Relaxed structures: Fm-3m Ir(100) on Pa-3 RuS2(100)

4 cells of Ir(100) on 1 of RuS2(100), with [01-1] along [010]; the film is strained by +3.6% and +3.6% in the plane and −2.5% along its normal. The learned potential PET-MAD placed the film on the substrate, for up to three pairs of terminations. DFT then relaxed up to 6 Å on each side of the interface, with the rest of the substrate held and the rest of the film rigid, and the same atoms of each slab alone.

The interface (Ir28Ru16S32), relaxed in r2SCAN+rVV10:
76
Lattice="5.6178 0 0 0 5.6178 0 0 0 48" pbc="T T F"
S 4.988 0.564 6.999
S 3.441 3.375 7.003
Ru 5.586 2.696 7.7
Ru 2.845 5.503 7.702
S 2.179 2.099 8.206
S 0.631 4.908 8.207
S 4.995 2.156 9.77
S 3.435 4.965 9.774
Ru 2.824 2.804 10.414
Ru 5.607 5.613 10.413
S 2.17 0.631 11.055
S 0.641 3.44 11.053
S 4.989 0.629 12.597
S 3.438 3.438 12.597
Ru 2.809 0 13.226
Ru 0 2.809 13.226
S 2.18 2.18 13.855
S 0.629 4.989 13.855
S 4.989 2.18 15.406
S 3.438 4.989 15.406
Ru 0 0 16.035
Ru 2.809 2.809 16.035
S 2.18 0.629 16.663
S 0.629 3.438 16.663
S 4.989 0.629 18.215
S 3.438 3.438 18.215
Ru 2.809 0 18.844
Ru 0 2.809 18.844
S 2.18 2.18 19.472
S 0.629 4.989 19.472
S 4.989 2.18 21.024
S 3.438 4.989 21.024
Ru 0 0 21.652
Ru 2.809 2.809 21.652
S 2.18 0.629 22.281
S 0.629 3.438 22.281
S 4.985 0.63 23.825
S 3.441 3.439 23.825
Ru 5.614 2.803 24.461
Ru 2.811 5.611 24.461
S 2.174 2.176 25.086
S 0.633 4.985 25.085
S 4.96 2.139 26.658
S 3.466 4.949 26.658
Ru 2.781 2.774 27.255
Ru 0.027 5.583 27.255
S 2.141 0.655 27.823
S 0.667 3.464 27.824
Ir 2.81 0.414 29.939
Ir 5.613 3.223 29.939
Ir 5.569 0.388 29.959
Ir 2.854 3.197 29.959
Ir 1.394 1.814 31.709
Ir 4.218 1.812 31.724
Ir 1.411 4.623 31.709
Ir 4.205 4.62 31.724
Ir 2.795 0.397 33.616
Ir 5.612 0.4 33.606
Ir 0.01 3.206 33.616
Ir 2.811 3.209 33.606
Ir 1.402 1.807 35.466
Ir 4.211 1.807 35.466
Ir 1.402 4.616 35.466
Ir 4.211 4.616 35.466
Ir 2.808 0.403 37.347
Ir 5.617 0.403 37.347
Ir 2.808 3.212 37.347
Ir 5.617 3.212 37.347
Ir 1.404 1.805 39.232
Ir 4.213 1.805 39.232
Ir 1.404 4.614 39.232
Ir 4.213 4.614 39.232
Ir 0.002 0.399 40.979
Ir 2.811 0.399 40.979
Ir 0.002 3.208 40.979
Ir 2.811 3.208 40.979

The strained slab of Fm-3m Ir(100) alone (Ir28), relaxed in r2SCAN+rVV10:
28
Lattice="5.6178 0 0 0 5.6178 0 0 0 25.6" pbc="T T F"
Ir 2.804 0.361 7.313
Ir 5.613 0.361 7.313
Ir 2.804 3.169 7.314
Ir 5.613 3.169 7.314
Ir 1.4 1.765 9.05
Ir 4.209 1.765 9.049
Ir 1.4 4.574 9.049
Ir 4.209 4.574 9.049
Ir 2.804 0.36 10.939
Ir 5.613 0.36 10.939
Ir 2.804 3.169 10.939
Ir 5.613 3.169 10.939
Ir 1.399 1.765 12.799
Ir 4.208 1.765 12.799
Ir 1.399 4.574 12.799
Ir 4.208 4.574 12.799
Ir 2.805 0.361 14.68
Ir 5.614 0.361 14.68
Ir 2.805 3.17 14.68
Ir 5.614 3.17 14.68
Ir 1.401 1.763 16.566
Ir 4.21 1.763 16.566
Ir 1.401 4.572 16.566
Ir 4.21 4.572 16.566
Ir 2.808 0.356 18.312
Ir 5.617 0.356 18.312
Ir 2.808 3.165 18.312
Ir 5.617 3.165 18.312
